Relaxed structures from a DFT study of Ti at the coincidence interface of Mo(110) with O-terminated α-quartz SiO2(0001)

They can include metastable forms and reference structures, such as a clean host or a free molecule. Learned potentials proposed many of the starting structures, and made any amorphous part.

A slab (Mo100O72Si30Ti, net moment 3.5 μB), relaxed in r2SCAN with the first 35 atoms held:
203
Lattice="-5.4572 7.7176 0 -11.8239 -5.1451 0 0 0 35.64" pbc="T T F"
Si -12.531 -2.792 15.338
Si -7.523 -2.19 15.453
Si -14.877 1.474 15.468
Si -10.098 1.715 15.466
Si -5.642 1.717 15.479
Si -8.305 5.784 15.452
O -11.284 -2.181 16.149
O -13.486 1.748 16.289
O -7.02 1.66 16.337
O -9.639 5.588 16.342
O -8.462 -3.113 16.423
O -1.855 1.932 16.425
O -6.837 -1.115 16.478
O -10.925 0.724 16.47
O -9.459 2.805 16.505
O -16.039 1.476 16.639
O -4.506 1.902 16.625
O -7.241 6.363 16.605
Mo -7.851 2.904 17.947
Mo -13.236 3.101 17.922
Mo -7.103 0.399 17.982
Mo -1.542 0.508 18.017
Mo -12.432 0.595 17.952
Mo -11.426 -2.147 18.101
Mo -5.852 -2.061 18.081
Mo -5.995 5.548 18.121
Mo -8.857 -2.112 18.238
Mo -9.684 0.322 18.194
Mo -16.141 3.01 18.227
Mo -5.123 3.145 18.238
Mo -2.332 3.076 18.17
Mo -10.656 3.222 18.189
Mo -8.697 5.745 18.187
Mo -15.092 0.411 18.263
Mo -4.177 0.569 18.258
O -3.886 0.286 6.49
O -6.861 4.258 6.543
O -13.826 -0.554 6.609
O -9.391 -0.784 6.69
O -11.234 -4.003 6.814
O -12.02 2.921 6.923
O -3.336 3.763 7.006
O -8.008 1.276 7.313
O -9.923 -3.286 7.417
O -9.959 5.66 7.541
O -5.911 -2.204 7.77
Si -3.975 -0.499 7.882
Si -8.973 0.088 7.99
O -8.261 2.531 7.994
Si -6.903 3.515 7.964
Si -13.983 -1.16 8.094
Si -11.825 3.933 8.133
Si -10.669 -4.453 8.261
O -5.565 2.69 8.345
O -15.461 1.845 8.548
O -2.563 -0.824 8.641
O -13.085 -2.36 8.651
O -10.207 0.738 8.815
O -4.871 0.251 9.015
O -13.185 4.335 8.969
O -8.112 -0.748 9.073
O -10.796 3.3 9.223
O -7.203 4.451 9.262
O -14.232 -0.261 9.405
O -11.474 -4.101 9.623
Si -5.306 1.69 9.577
Si -7.911 5.781 9.808
Si -7.825 -2.078 9.921
Si -15.125 0.99 9.876
Si -10.45 1.889 9.911
Si -12.439 -2.868 10.035
O -9.356 5.405 10.409
O -6.639 1.544 10.457
O -4.19 2.333 10.562
O -4.632 5.591 10.605
O -6.486 -1.937 10.799
O -11.575 -1.733 10.807
O -11.697 1.452 10.847
O -14.294 1.87 10.945
O -9.184 2.037 10.904
O -9.026 -2.3 10.97
O -1.72 1.793 11.104
O -7.073 6.387 11.055
Si -5.056 -2.097 11.48
Si -7.754 1.778 11.565
Si -3.104 2.328 11.739
Si -5.654 6.101 11.74
Si -10.323 -1.904 11.81
Si -12.939 1.744 11.807
O -4.793 -0.741 12.315
O -16.899 2.283 12.416
O -2.979 3.819 12.37
O -7.73 0.447 12.497
O -7.444 3.04 12.532
O -10.475 4.389 12.546
O -12.765 3.137 12.632
O -10.128 -0.535 12.662
O -10.543 -3.061 12.904
O -13.062 0.55 12.896
O -3.479 1.389 12.996
O -5.821 5.044 12.952
Si -13.953 -0.615 13.542
Si -8.8 -0.184 13.512
Si -4.159 0.045 13.539
Si -11.521 3.65 13.52
Si -10.945 -4.451 13.559
Si -6.674 3.886 13.647
O -8.306 -1.535 14.227
O -13.036 -1.719 14.263
O -3.034 -0.809 14.323
O -10.913 2.357 14.258
O -15.162 2.643 14.402
O -5.64 2.99 14.502
O -12.146 -4.182 14.612
O -5.335 0.403 14.608
O -14.885 0.048 14.709
O -8.981 0.843 14.735
O -7.734 4.464 14.744
O -11.862 4.626 14.754
Mo -11.515 1.796 20.226
Mo -8.726 1.764 20.245
Mo -12.397 -3.367 20.339
Mo -9.655 -3.391 20.313
Mo -13.249 -0.813 20.316
Mo -10.595 -0.781 20.331
Mo -7.817 -0.831 20.333
Mo -5.131 -0.786 20.29
Mo -14.177 1.759 20.282
Mo -6.049 1.796 20.288
Mo -3.266 1.769 20.311
Mo -9.641 4.336 20.303
Mo -12.406 4.379 20.337
Mo -6.948 4.356 20.295
Mo -4.183 4.354 20.349
Mo -5.145 6.933 20.293
Mo -2.354 -0.797 20.369
Mo -8.759 -2.071 22.547
Mo -6.011 -2.095 22.539
Mo -15.114 0.49 22.54
Mo -9.67 0.498 22.513
Mo -6.933 0.479 22.539
Mo -5.113 3.045 22.547
Mo -13.287 3.06 22.538
Mo -10.553 3.055 22.524
Mo -7.842 3.055 22.534
Mo -8.758 5.637 22.543
Mo -11.469 -2.101 22.567
Mo -12.376 0.494 22.551
Mo -4.205 0.49 22.552
Mo -1.474 0.486 22.555
Mo -16.015 3.052 22.555
Mo -2.373 3.07 22.559
Mo -6.016 5.621 22.564
Mo -12.386 4.344 24.75
Mo -12.382 -3.37 24.791
Mo -9.652 -3.378 24.782
Mo -13.298 -0.799 24.768
Mo -10.562 -0.805 24.789
Mo -7.843 -0.796 24.756
Mo -5.109 -0.803 24.778
Mo -2.379 -0.791 24.792
Mo -14.201 1.778 24.786
Mo -11.47 1.767 24.758
Mo -8.747 1.773 24.757
Mo -6.02 1.778 24.759
Mo -3.292 1.77 24.784
Mo -9.654 4.342 24.762
Mo -4.191 4.348 24.786
Mo -6.932 4.352 24.758
Mo -5.103 6.923 24.778
Mo -11.491 -2.082 27.021
Mo -8.727 -2.117 27.035
Mo -6.018 -2.077 26.992
Mo -15.114 0.483 26.984
Mo -12.39 0.489 27.004
Mo -9.668 0.476 27.009
Mo -6.93 0.486 27.004
Mo -4.206 0.506 27.012
Mo -1.459 0.486 27.036
Mo -13.284 3.049 26.991
Mo -7.835 3.045 27.003
Mo -2.356 3.047 27.035
Mo -16.041 3.077 27.037
Mo -10.583 3.079 27.02
Mo -5.117 3.07 26.993
Mo -8.734 5.639 27.024
Mo -6.011 5.631 27.006
Mo -9.636 -3.351 29.08
Mo -10.552 -0.762 29.081
Mo -5.158 -0.841 29.125
Mo -2.399 -0.811 29.084
Mo -13.328 -0.706 29.104
Mo -7.816 -0.742 29.128
Mo -3.362 1.749 29.091
Mo -14.157 1.779 29.122
Mo -11.456 1.772 29.135
Mo -8.747 1.77 29.133
Mo -5.998 1.778 29.137
Mo -6.923 4.292 29.132
Mo -9.63 4.357 29.127
Mo -4.228 4.368 29.132
Mo -5.081 6.814 29.106
Ti -12.391 4.359 29.242

A slab (Mo100O72Si30Ti, net moment 3.5 μB), relaxed in r2SCAN with the first 35 atoms held:
203
Lattice="-5.4572 7.7176 0 -11.8239 -5.1451 0 0 0 35.64" pbc="T T F"
Si -12.531 -2.792 15.338
Si -7.523 -2.19 15.453
Si -14.877 1.474 15.468
Si -10.098 1.715 15.466
Si -5.642 1.717 15.479
Si -8.305 5.784 15.452
O -11.284 -2.181 16.149
O -13.486 1.748 16.289
O -7.02 1.66 16.337
O -9.639 5.588 16.342
O -8.462 -3.113 16.423
O -1.855 1.932 16.425
O -6.837 -1.115 16.478
O -10.925 0.724 16.47
O -9.459 2.805 16.505
O -16.039 1.476 16.639
O -4.506 1.902 16.625
O -7.241 6.363 16.605
Mo -7.851 2.904 17.947
Mo -13.236 3.101 17.922
Mo -7.103 0.399 17.982
Mo -1.542 0.508 18.017
Mo -12.432 0.595 17.952
Mo -11.426 -2.147 18.101
Mo -5.852 -2.061 18.081
Mo -5.995 5.548 18.121
Mo -8.857 -2.112 18.238
Mo -9.684 0.322 18.194
Mo -16.141 3.01 18.227
Mo -5.123 3.145 18.238
Mo -2.332 3.076 18.17
Mo -10.656 3.222 18.189
Mo -8.697 5.745 18.187
Mo -15.092 0.411 18.263
Mo -4.177 0.569 18.258
O -3.883 0.287 6.49
O -6.859 4.262 6.543
O -13.823 -0.552 6.608
O -9.388 -0.782 6.69
O -11.234 -4.002 6.815
O -12.017 2.923 6.922
O -3.332 3.763 7.002
O -8 1.274 7.317
O -9.922 -3.286 7.417
O -9.957 5.661 7.541
O -5.91 -2.203 7.771
Si -3.974 -0.497 7.882
Si -8.969 0.088 7.991
O -8.26 2.532 7.989
Si -6.903 3.517 7.964
Si -13.982 -1.16 8.093
Si -11.823 3.934 8.133
Si -10.669 -4.452 8.262
O -5.564 2.693 8.345
O -15.461 1.845 8.548
O -2.562 -0.823 8.642
O -13.083 -2.359 8.65
O -10.204 0.74 8.814
O -4.87 0.252 9.014
O -13.183 4.335 8.969
O -8.112 -0.749 9.075
O -10.795 3.3 9.224
O -7.203 4.452 9.262
O -14.234 -0.262 9.403
O -11.474 -4.101 9.623
Si -5.307 1.691 9.577
Si -7.911 5.781 9.809
Si -7.825 -2.08 9.922
Si -15.125 0.99 9.876
Si -10.449 1.889 9.911
Si -12.439 -2.868 10.035
O -9.356 5.406 10.409
O -6.641 1.544 10.454
O -4.192 2.334 10.564
O -4.632 5.591 10.605
O -6.486 -1.939 10.801
O -11.576 -1.733 10.808
O -11.697 1.45 10.845
O -14.293 1.87 10.944
O -9.184 2.038 10.905
O -9.027 -2.303 10.97
O -1.722 1.794 11.103
O -7.073 6.387 11.056
Si -5.056 -2.097 11.481
Si -7.754 1.779 11.565
Si -3.105 2.329 11.738
Si -5.654 6.102 11.741
Si -10.323 -1.904 11.811
Si -12.938 1.744 11.806
O -4.792 -0.74 12.314
O -16.898 2.284 12.415
O -2.978 3.819 12.37
O -7.729 0.448 12.497
O -7.442 3.041 12.531
O -10.473 4.389 12.548
O -12.763 3.137 12.63
O -10.126 -0.535 12.661
O -10.542 -3.06 12.905
O -13.061 0.55 12.896
O -3.478 1.39 12.997
O -5.821 5.046 12.953
Si -13.953 -0.614 13.541
Si -8.799 -0.183 13.512
Si -4.158 0.046 13.539
Si -11.52 3.65 13.52
Si -10.945 -4.451 13.56
Si -6.674 3.887 13.647
O -8.306 -1.534 14.227
O -13.037 -1.719 14.263
O -3.034 -0.808 14.324
O -10.913 2.357 14.258
O -15.162 2.643 14.403
O -5.639 2.991 14.503
O -12.146 -4.182 14.613
O -5.335 0.403 14.608
O -14.885 0.048 14.709
O -8.981 0.843 14.734
O -7.734 4.464 14.744
O -11.863 4.625 14.754
Mo -11.514 1.796 20.226
Mo -8.726 1.763 20.243
Mo -12.398 -3.367 20.339
Mo -9.655 -3.391 20.311
Mo -13.249 -0.81 20.316
Mo -10.595 -0.782 20.329
Mo -7.817 -0.831 20.333
Mo -5.131 -0.787 20.291
Mo -14.178 1.758 20.283
Mo -6.05 1.795 20.29
Mo -3.264 1.77 20.311
Mo -9.641 4.336 20.302
Mo -12.407 4.379 20.335
Mo -6.948 4.356 20.295
Mo -4.183 4.352 20.35
Mo -5.145 6.934 20.295
Mo -2.355 -0.796 20.371
Mo -8.76 -2.071 22.544
Mo -6.008 -2.095 22.537
Mo -15.111 0.492 22.543
Mo -12.377 0.489 22.544
Mo -9.67 0.498 22.513
Mo -6.934 0.483 22.535
Mo -5.112 3.048 22.548
Mo -13.286 3.06 22.534
Mo -10.555 3.052 22.518
Mo -7.843 3.057 22.538
Mo -8.756 5.637 22.546
Mo -11.468 -2.1 22.564
Mo -4.205 0.488 22.557
Mo -1.474 0.486 22.559
Mo -16.02 3.054 22.556
Mo -2.374 3.065 22.565
Mo -6.017 5.62 22.567
Mo -12.384 4.344 24.747
Mo -12.386 -3.376 24.806
Mo -9.653 -3.38 24.783
Mo -13.293 -0.804 24.77
Mo -10.565 -0.805 24.784
Mo -7.838 -0.796 24.754
Mo -5.107 -0.794 24.772
Mo -2.375 -0.79 24.792
Mo -14.205 1.77 24.773
Mo -11.469 1.771 24.76
Mo -8.748 1.776 24.755
Mo -6.018 1.779 24.763
Mo -3.294 1.776 24.782
Mo -4.196 4.344 24.79
Mo -9.652 4.351 24.772
Mo -6.928 4.353 24.761
Mo -5.102 6.919 24.778
Mo -11.481 -2.086 27.037
Mo -8.737 -2.1 27.008
Mo -6.023 -2.083 26.998
Mo -15.11 0.483 26.979
Mo -12.392 0.488 27.001
Mo -9.663 0.473 27.012
Mo -6.925 0.491 26.998
Mo -4.187 0.491 27.032
Mo -1.459 0.495 27.02
Mo -7.836 3.044 27.009
Mo -16.036 3.073 27.035
Mo -13.288 3.051 26.993
Mo -10.575 3.064 27
Mo -5.118 3.076 26.989
Mo -2.36 3.05 27.041
Mo -8.745 5.627 27.006
Mo -6.03 5.643 27.031
Mo -9.576 -3.34 29.098
Mo -10.541 -0.778 29.087
Mo -7.802 -0.763 29.12
Mo -5.16 -0.841 29.132
Mo -13.316 -0.7 29.102
Mo -14.167 1.764 29.127
Mo -11.466 1.812 29.127
Mo -8.762 1.76 29.13
Mo -6.004 1.771 29.133
Mo -3.397 1.816 29.093
Mo -12.404 4.338 29.134
Mo -6.936 4.284 29.139
Mo -9.643 4.361 29.128
Mo -4.222 4.367 29.138
Mo -5.015 6.812 29.105
Ti -2.427 -0.855 29.19

A slab (Mo100O72Si30Ti, net moment 3.5 μB), relaxed in r2SCAN with the first 35 atoms held:
203
Lattice="-5.4572 7.7176 0 -11.8239 -5.1451 0 0 0 35.64" pbc="T T F"
Si -12.531 -2.792 15.338
Si -7.523 -2.19 15.453
Si -14.877 1.474 15.468
Si -10.098 1.715 15.466
Si -5.642 1.717 15.479
Si -8.305 5.784 15.452
O -11.284 -2.181 16.149
O -13.486 1.748 16.289
O -7.02 1.66 16.337
O -9.639 5.588 16.342
O -8.462 -3.113 16.423
O -1.855 1.932 16.425
O -6.837 -1.115 16.478
O -10.925 0.724 16.47
O -9.459 2.805 16.505
O -16.039 1.476 16.639
O -4.506 1.902 16.625
O -7.241 6.363 16.605
Mo -7.851 2.904 17.947
Mo -13.236 3.101 17.922
Mo -7.103 0.399 17.982
Mo -1.542 0.508 18.017
Mo -12.432 0.595 17.952
Mo -11.426 -2.147 18.101
Mo -5.852 -2.061 18.081
Mo -5.995 5.548 18.121
Mo -8.857 -2.112 18.238
Mo -9.684 0.322 18.194
Mo -16.141 3.01 18.227
Mo -5.123 3.145 18.238
Mo -2.332 3.076 18.17
Mo -10.656 3.222 18.189
Mo -8.697 5.745 18.187
Mo -15.092 0.411 18.263
Mo -4.177 0.569 18.258
O -3.886 0.285 6.488
O -6.859 4.264 6.542
O -13.824 -0.553 6.608
O -9.392 -0.78 6.689
O -11.232 -4.003 6.812
O -12.021 2.921 6.925
O -3.334 3.763 7.004
O -7.998 1.273 7.318
O -9.92 -3.287 7.414
O -9.96 5.66 7.54
O -5.912 -2.203 7.77
Si -3.976 -0.499 7.88
Si -8.971 0.09 7.99
O -8.26 2.534 7.985
Si -6.903 3.518 7.961
Si -13.982 -1.161 8.093
Si -11.827 3.934 8.134
Si -10.667 -4.452 8.26
O -5.565 2.693 8.343
O -15.461 1.844 8.547
O -13.082 -2.36 8.649
O -2.564 -0.824 8.639
O -10.205 0.742 8.812
O -4.872 0.252 9.011
O -13.187 4.335 8.969
O -8.114 -0.749 9.074
O -10.797 3.302 9.224
O -7.203 4.451 9.261
O -14.232 -0.262 9.404
O -11.471 -4.099 9.622
Si -5.306 1.692 9.574
Si -7.911 5.781 9.807
Si -7.826 -2.079 9.921
Si -15.125 0.99 9.874
Si -10.45 1.891 9.91
Si -12.438 -2.867 10.034
O -9.354 5.406 10.409
O -6.637 1.545 10.457
O -4.187 2.333 10.558
O -4.631 5.591 10.605
O -6.485 -1.939 10.797
O -11.574 -1.732 10.806
O -11.694 1.452 10.848
O -14.292 1.87 10.942
O -9.181 2.039 10.901
O -9.024 -2.298 10.973
O -1.719 1.794 11.103
O -7.071 6.389 11.052
Si -5.056 -2.099 11.48
Si -7.753 1.778 11.564
Si -3.104 2.328 11.736
Si -5.654 6.101 11.739
Si -10.324 -1.903 11.812
Si -12.938 1.744 11.806
O -4.794 -0.744 12.315
O -16.898 2.282 12.416
O -2.979 3.818 12.37
O -7.731 0.446 12.494
O -7.444 3.038 12.533
O -10.475 4.386 12.545
O -12.765 3.136 12.632
O -10.129 -0.535 12.664
O -10.543 -3.061 12.903
O -13.063 0.549 12.894
O -3.479 1.387 12.992
O -5.823 5.044 12.95
Si -13.954 -0.615 13.541
Si -8.801 -0.183 13.512
Si -4.159 0.045 13.538
Si -11.522 3.649 13.52
Si -10.945 -4.452 13.559
Si -6.675 3.886 13.647
O -8.307 -1.534 14.228
O -13.037 -1.719 14.264
O -3.034 -0.808 14.324
O -10.915 2.356 14.259
O -15.162 2.643 14.403
O -5.639 2.991 14.503
O -12.146 -4.182 14.612
O -5.335 0.403 14.607
O -14.885 0.048 14.708
O -8.98 0.844 14.733
O -7.734 4.464 14.744
O -11.863 4.626 14.753
Mo -11.516 1.794 20.224
Mo -8.726 1.763 20.244
Mo -12.398 -3.368 20.341
Mo -9.657 -3.392 20.313
Mo -13.251 -0.813 20.32
Mo -10.595 -0.781 20.329
Mo -7.818 -0.832 20.333
Mo -5.129 -0.786 20.294
Mo -14.177 1.759 20.282
Mo -6.052 1.795 20.288
Mo -3.265 1.77 20.311
Mo -9.643 4.332 20.3
Mo -12.406 4.379 20.337
Mo -6.948 4.357 20.3
Mo -4.183 4.352 20.347
Mo -5.145 6.933 20.294
Mo -2.356 -0.797 20.372
Mo -8.761 -2.071 22.546
Mo -6.009 -2.095 22.535
Mo -15.115 0.491 22.544
Mo -12.374 0.491 22.546
Mo -9.672 0.496 22.516
Mo -6.933 0.482 22.536
Mo -13.287 3.058 22.533
Mo -10.55 3.057 22.526
Mo -7.843 3.055 22.536
Mo -11.471 -2.104 22.572
Mo -4.211 0.491 22.553
Mo -1.474 0.488 22.554
Mo -5.111 3.045 22.55
Mo -16.018 3.051 22.554
Mo -2.376 3.067 22.561
Mo -8.751 5.644 22.554
Mo -6.013 5.617 22.56
Mo -12.388 4.34 24.75
Mo -12.385 -3.37 24.795
Mo -9.649 -3.382 24.78
Mo -13.3 -0.802 24.769
Mo -10.562 -0.801 24.787
Mo -7.837 -0.799 24.757
Mo -5.11 -0.8 24.77
Mo -2.385 -0.804 24.775
Mo -14.202 1.766 24.771
Mo -11.479 1.765 24.761
Mo -8.744 1.771 24.76
Mo -6.023 1.779 24.762
Mo -3.284 1.768 24.794
Mo -9.661 4.336 24.762
Mo -6.932 4.349 24.76
Mo -4.2 4.344 24.781
Mo -5.117 6.927 24.791
Mo -11.488 -2.091 27.021
Mo -8.735 -2.095 27.013
Mo -6.024 -2.091 27
Mo -15.112 0.476 26.989
Mo -12.391 0.493 27.006
Mo -9.667 0.474 27.018
Mo -6.917 0.487 27.01
Mo -4.201 0.493 27.013
Mo -13.299 3.043 26.999
Mo -7.84 3.044 27.01
Mo -16.006 3.072 27.024
Mo -10.57 3.068 27.006
Mo -5.122 3.078 27.004
Mo -2.374 3.08 27.028
Mo -8.729 5.65 27.022
Mo -6.02 5.629 27.012
Ti -1.448 0.512 27.086
Mo -9.593 -3.337 29.092
Mo -2.441 -0.874 29.14
Mo -10.542 -0.773 29.082
Mo -7.797 -0.773 29.129
Mo -5.14 -0.845 29.136
Mo -13.317 -0.708 29.107
Mo -3.356 1.733 29.078
Mo -14.167 1.752 29.138
Mo -11.48 1.81 29.132
Mo -8.747 1.766 29.133
Mo -6.007 1.766 29.139
Mo -12.404 4.347 29.139
Mo -9.662 4.335 29.136
Mo -6.946 4.303 29.147
Mo -4.236 4.361 29.143
Mo -5.099 6.813 29.087

A slab (Mo100O72Si30Ti, net moment 3.5 μB), relaxed in r2SCAN with the first 35 atoms held:
203
Lattice="-5.4572 7.7176 0 -11.8239 -5.1451 0 0 0 35.64" pbc="T T F"
Si -12.531 -2.792 15.338
Si -7.523 -2.19 15.453
Si -14.877 1.474 15.468
Si -10.098 1.715 15.466
Si -5.642 1.717 15.479
Si -8.305 5.784 15.452
O -11.284 -2.181 16.149
O -13.486 1.748 16.289
O -7.02 1.66 16.337
O -9.639 5.588 16.342
O -8.462 -3.113 16.423
O -1.855 1.932 16.425
O -6.837 -1.115 16.478
O -10.925 0.724 16.47
O -9.459 2.805 16.505
O -16.039 1.476 16.639
O -4.506 1.902 16.625
O -7.241 6.363 16.605
Mo -7.851 2.904 17.947
Mo -13.236 3.101 17.922
Mo -7.103 0.399 17.982
Mo -1.542 0.508 18.017
Mo -12.432 0.595 17.952
Mo -11.426 -2.147 18.101
Mo -5.852 -2.061 18.081
Mo -5.995 5.548 18.121
Mo -8.857 -2.112 18.238
Mo -9.684 0.322 18.194
Mo -16.141 3.01 18.227
Mo -5.123 3.145 18.238
Mo -2.332 3.076 18.17
Mo -10.656 3.222 18.189
Mo -8.697 5.745 18.187
Mo -15.092 0.411 18.263
Mo -4.177 0.569 18.258
O -3.883 0.286 6.49
O -6.86 4.262 6.544
O -13.823 -0.551 6.608
O -9.391 -0.781 6.691
O -11.234 -4.003 6.813
O -12.016 2.922 6.923
O -3.333 3.765 7.002
O -8.002 1.275 7.317
O -9.922 -3.287 7.415
O -9.956 5.66 7.542
O -5.909 -2.204 7.772
Si -3.973 -0.498 7.883
Si -8.97 0.088 7.992
O -8.26 2.532 7.991
Si -6.903 3.517 7.964
Si -13.982 -1.159 8.093
Si -11.823 3.932 8.133
Si -10.669 -4.451 8.261
O -5.564 2.693 8.345
O -15.461 1.846 8.549
O -2.562 -0.823 8.642
O -13.084 -2.358 8.65
O -10.203 0.738 8.816
O -4.87 0.253 9.014
O -13.183 4.333 8.969
O -8.111 -0.751 9.072
O -10.794 3.3 9.224
O -7.204 4.451 9.263
O -14.234 -0.261 9.404
O -11.475 -4.1 9.622
Si -5.308 1.691 9.577
Si -7.911 5.781 9.809
Si -7.825 -2.081 9.921
Si -15.126 0.991 9.876
Si -10.449 1.889 9.912
Si -12.44 -2.867 10.034
O -9.357 5.407 10.409
O -6.643 1.543 10.452
O -4.194 2.334 10.566
O -4.633 5.592 10.605
O -6.487 -1.938 10.802
O -11.577 -1.733 10.809
O -11.698 1.45 10.845
O -14.294 1.87 10.946
O -9.185 2.038 10.908
O -9.028 -2.303 10.967
O -1.723 1.793 11.101
O -7.074 6.387 11.057
Si -5.056 -2.096 11.481
Si -7.754 1.779 11.565
Si -3.105 2.329 11.739
Si -5.654 6.103 11.741
Si -10.323 -1.904 11.81
Si -12.939 1.744 11.807
O -4.792 -0.739 12.314
O -16.899 2.285 12.414
O -2.978 3.82 12.37
O -7.728 0.45 12.498
O -7.44 3.042 12.529
O -10.474 4.39 12.548
O -12.763 3.137 12.63
O -10.125 -0.534 12.66
O -10.541 -3.06 12.906
O -13.061 0.55 12.896
O -3.478 1.39 12.998
O -5.82 5.047 12.954
Si -13.953 -0.615 13.542
Si -8.799 -0.183 13.512
Si -4.158 0.046 13.539
Si -11.52 3.65 13.52
Si -10.945 -4.451 13.56
Si -6.673 3.888 13.647
O -8.305 -1.534 14.227
O -13.037 -1.719 14.263
O -3.034 -0.809 14.324
O -10.912 2.357 14.258
O -15.162 2.642 14.402
O -5.639 2.991 14.503
O -12.146 -4.182 14.613
O -5.335 0.403 14.608
O -14.884 0.048 14.709
O -8.981 0.842 14.735
O -7.734 4.464 14.744
O -11.863 4.625 14.755
Mo -11.515 1.796 20.224
Mo -8.726 1.764 20.245
Mo -12.399 -3.367 20.341
Mo -9.656 -3.391 20.313
Mo -13.248 -0.811 20.316
Mo -10.596 -0.782 20.33
Mo -7.818 -0.832 20.333
Mo -5.131 -0.785 20.293
Mo -14.178 1.759 20.282
Mo -6.051 1.795 20.288
Mo -3.264 1.77 20.313
Mo -9.642 4.337 20.303
Mo -12.407 4.378 20.336
Mo -6.947 4.356 20.295
Mo -4.182 4.351 20.35
Mo -5.144 6.934 20.295
Mo -2.355 -0.797 20.37
Mo -8.759 -2.071 22.547
Mo -6.011 -2.093 22.539
Mo -15.112 0.491 22.544
Mo -12.376 0.491 22.55
Mo -9.67 0.498 22.514
Mo -6.935 0.484 22.537
Mo -5.114 3.048 22.546
Mo -13.286 3.061 22.536
Mo -10.554 3.056 22.525
Mo -7.842 3.056 22.533
Mo -8.754 5.638 22.54
Mo -11.47 -2.101 22.57
Mo -4.207 0.487 22.554
Mo -1.471 0.485 22.556
Mo -16.018 3.053 22.554
Mo -2.375 3.064 22.568
Mo -6.016 5.62 22.563
Mo -12.38 -3.37 24.798
Mo -9.653 -3.381 24.786
Mo -13.295 -0.798 24.773
Mo -10.561 -0.802 24.789
Mo -7.84 -0.797 24.755
Mo -5.106 -0.799 24.761
Mo -2.378 -0.792 24.795
Mo -14.208 1.772 24.78
Mo -11.47 1.768 24.763
Mo -8.749 1.778 24.755
Mo -6.02 1.78 24.764
Mo -3.287 1.781 24.768
Mo -12.386 4.342 24.752
Mo -9.657 4.344 24.76
Mo -4.193 4.344 24.785
Mo -6.933 4.354 24.755
Mo -5.103 6.921 24.782
Mo -11.479 -2.077 27.032
Mo -8.742 -2.107 27.013
Mo -6.015 -2.073 26.998
Mo -15.109 0.487 26.991
Mo -12.39 0.492 27.005
Mo -9.652 0.481 27.022
Mo -6.935 0.484 26.999
Ti -4.208 0.507 26.994
Mo -1.46 0.501 27.037
Mo -2.367 3.04 27.039
Mo -16.051 3.069 27.043
Mo -13.288 3.051 27.001
Mo -10.569 3.072 27.008
Mo -7.84 3.059 27.014
Mo -5.114 3.079 26.991
Mo -8.737 5.634 27.019
Mo -6.008 5.62 27.016
Mo -9.586 -3.34 29.095
Mo -10.533 -0.77 29.085
Mo -7.789 -0.77 29.132
Mo -5.156 -0.833 29.147
Mo -2.43 -0.812 29.066
Mo -13.312 -0.697 29.106
Mo -14.17 1.756 29.132
Mo -11.464 1.82 29.13
Mo -8.752 1.78 29.139
Mo -5.98 1.761 29.12
Mo -3.358 1.793 29.121
Mo -6.933 4.298 29.143
Mo -4.219 4.343 29.14
Mo -12.4 4.351 29.138
Mo -9.656 4.354 29.137
Mo -5.087 6.811 29.1
